Relaxed structures from a DFT study of Cu on Si's site in Si (Fd-3m)

They can include metastable forms, forms that only their symmetry keeps from distorting, and reference structures, such as a clean host or a free molecule. Many lattices were held, and may come from another functional. Learned potentials proposed many of the starting structures, and made any amorphous part.

A supercell with the defect (1 Cu and 215 Si atoms, charge -1), relaxed in r2SCAN:
216
Lattice="16.3327 0 0 0 0 16.3327 0 -16.3327 0" pbc="T T T"
Si 0.679 -15.652 0.681
Si 11.57 -15.653 0.679
Si 6.136 -15.65 0.689
Si 3.401 -12.922 0.681
Si 8.851 -12.929 0.677
Si 14.291 -12.926 0.678
Si 0.679 -10.207 0.668
Si 6.124 -10.208 0.68
Si 11.571 -10.207 0.675
Si 3.398 -7.489 0.678
Si 8.846 -7.487 0.681
Si 14.293 -7.495 0.674
Si 0.679 -4.773 0.683
Si 6.119 -4.766 0.681
Si 11.569 -4.773 0.684
Si 3.402 -2.044 0.683
Si 8.835 -2.045 0.692
Si 14.29 -2.045 0.681
Si 4.766 -14.286 2.037
Si 10.212 -14.289 2.039
Si 15.653 -14.286 2.039
Si 2.041 -11.556 2.037
Si 7.487 -11.569 2.04
Si 12.933 -11.561 2.041
Si 4.762 -8.845 2.042
Si 10.209 -8.848 2.041
Si 15.65 -8.847 2.043
Si 2.038 -6.131 2.047
Si 7.485 -6.124 2.043
Si 12.931 -6.138 2.039
Si 4.76 -3.405 2.046
Si 10.206 -3.408 2.041
Si 15.652 -3.408 2.041
Si 2.042 -0.679 2.041
Si 7.483 -0.682 2.044
Si 12.93 -0.681 2.04
Si 3.406 -15.648 3.396
Si 8.839 -15.65 3.391
Si 14.29 -15.65 3.398
Si 0.68 -12.918 3.396
Si 6.123 -12.926 3.405
Si 11.572 -12.925 3.399
Si 3.399 -10.2 3.408
Si 8.847 -10.208 3.404
Si 14.294 -10.204 3.41
Si 0.677 -7.483 3.417
Si 6.122 -7.484 3.405
Si 11.57 -7.492 3.408
Si 3.397 -4.767 3.406
Si 8.846 -4.766 3.408
Si 14.289 -4.773 3.398
Si 0.678 -2.042 3.399
Si 6.129 -2.043 3.398
Si 11.566 -2.045 3.397
Si 2.045 -14.28 4.748
Si 4.78 -0.673 4.747
Si 10.186 -0.685 4.741
Si 7.49 -14.286 4.762
Si 12.927 -14.289 4.759
Si 4.761 -11.564 4.766
Si 10.213 -11.565 4.766
Si 15.649 -11.572 4.768
Si 2.036 -8.847 4.779
Si 7.486 -8.845 4.765
Si 12.935 -8.842 4.776
Si 4.758 -6.125 4.769
Si 10.21 -6.126 4.769
Si 15.652 -6.106 4.783
Si 2.039 -3.396 4.766
Si 7.481 -3.405 4.767
Si 12.929 -3.41 4.753
Si 15.652 -0.677 4.758
Si 0.688 -15.64 6.104
Si 6.131 -15.648 6.122
Si 11.529 -15.648 6.085
Si 3.401 -12.929 6.126
Si 8.846 -12.922 6.127
Si 14.3 -12.948 6.129
Si 0.677 -10.218 6.139
Si 6.119 -10.2 6.128
Si 11.577 -10.214 6.134
Si 3.39 -7.474 6.137
Si 8.849 -7.489 6.129
Si 14.292 -7.474 6.141
Si 6.121 -4.767 6.131
Si 11.57 -4.762 6.129
Si 3.432 -2.039 6.096
Si 8.844 -2.045 6.125
Si 14.276 -2.039 6.109
Si 0.667 -4.719 6.156
Si 2.093 -0.653 7.434
Si 12.867 -0.683 7.426
Si 15.624 -14.351 7.495
Si 4.779 -14.28 7.483
Si 10.205 -14.291 7.482
Si 2.025 -11.598 7.503
Si 7.49 -11.556 7.486
Si 12.938 -11.587 7.49
Si 4.749 -8.847 7.492
Si 10.221 -8.841 7.491
Si 15.652 -8.846 7.495
Si 2.029 -6.099 7.498
Si 7.481 -6.132 7.489
Si 12.947 -6.093 7.505
Si 4.761 -3.396 7.488
Si 10.202 -3.408 7.49
Si 15.663 -3.304 7.533
Si 7.487 -0.679 7.486
Si 14.304 -15.822 8.794
Si 8.846 -15.652 8.848
Si 3.423 -15.639 8.839
Si 6.132 -12.918 8.847
Si 8.86 -10.207 8.849
Si 8.844 -4.774 8.849
Si 6.128 -2.042 8.85
Si 11.563 -2.047 8.844
Si 0.685 -1.837 8.841
Si 0.67 -12.992 8.858
Si 11.596 -12.971 8.853
Si 3.389 -10.218 8.85
Si 14.297 -10.222 8.853
Si 0.672 -7.472 8.856
Si 6.11 -7.483 8.85
Si 11.582 -7.475 8.852
Si 3.371 -4.719 8.86
Si 14.295 -4.701 8.87
Si 2.032 -14.35 10.237
Si 12.978 -14.387 10.174
Si 7.488 -14.286 10.207
Si 4.759 -11.572 10.212
Si 10.227 -11.585 10.203
Si 15.656 -11.601 10.204
Si 2.032 -8.846 10.208
Si 7.484 -8.847 10.21
Si 12.941 -8.848 10.207
Si 4.744 -6.105 10.208
Si 10.212 -6.124 10.215
Si 15.65 -6.092 10.21
Si 7.487 -3.408 10.208
Si 1.993 -3.303 10.197
Si 4.769 -0.677 10.209
Si 10.206 -0.684 10.207
Cu 15.621 -0.662 10.24
Si 12.942 -3.344 10.252
Si 14.312 -13.002 11.548
Si 0.733 -15.82 11.557
Si 11.572 -15.665 11.574
Si 6.129 -15.649 11.57
Si 3.398 -12.947 11.56
Si 8.849 -12.926 11.569
Si 0.675 -10.222 11.563
Si 6.118 -10.204 11.567
Si 11.587 -10.225 11.565
Si 3.386 -7.474 11.568
Si 8.853 -7.495 11.567
Si 14.295 -7.473 11.565
Si 6.129 -4.773 11.571
Si 0.657 -4.701 11.564
Si 11.571 -4.749 11.563
Si 3.417 -2.038 11.584
Si 8.846 -2.045 11.57
Si 14.278 -1.915 11.581
Si 15.686 -14.386 12.883
Si 4.769 -14.289 12.933
Si 10.21 -14.293 12.922
Si 2.037 -11.586 12.922
Si 7.486 -11.561 12.927
Si 12.953 -11.608 12.907
Si 10.221 -8.857 12.924
Si 4.752 -8.842 12.925
Si 15.653 -8.847 12.919
Si 2.022 -6.092 12.913
Si 7.488 -6.138 12.929
Si 12.932 -6.111 12.928
Si 4.774 -3.41 12.931
Si 10.202 -3.408 12.936
Si 15.608 -3.344 12.918
Si 7.488 -0.681 12.93
Si 2.101 -0.682 12.994
Si 12.879 -0.701 12.981
Si 8.849 -15.653 14.29
Si 14.286 -15.665 14.288
Si 3.442 -15.648 14.331
Si 0.675 -12.971 14.264
Si 6.128 -12.925 14.289
Si 11.576 -12.937 14.285
Si 3.394 -10.213 14.283
Si 8.852 -10.207 14.289
Si 14.295 -10.225 14.273
Si 0.676 -7.474 14.278
Si 6.119 -7.491 14.29
Si 11.577 -7.487 14.283
Si 3.398 -4.762 14.29
Si 8.843 -4.773 14.291
Si 14.297 -4.749 14.288
Si 0.683 -2.047 14.297
Si 6.13 -2.045 14.294
Si 11.531 -2.049 14.33
Si 7.489 -14.288 15.649
Si 4.762 -11.565 15.647
Si 10.214 -11.571 15.646
Si 15.657 -11.585 15.634
Si 12.936 -8.857 15.639
Si 2.037 -8.84 15.639
Si 4.759 -6.126 15.65
Si 10.211 -6.131 15.649
Si 15.645 -6.124 15.648
Si 2.046 -14.291 15.656
Si 12.937 -14.293 15.65
Si 7.486 -8.848 15.651
Si 2.038 -3.407 15.658
Si 7.486 -3.408 15.654
Si 12.924 -3.408 15.658
Si 4.787 -0.684 15.674
Si 10.186 -0.682 15.674
Si 15.653 -0.683 15.654
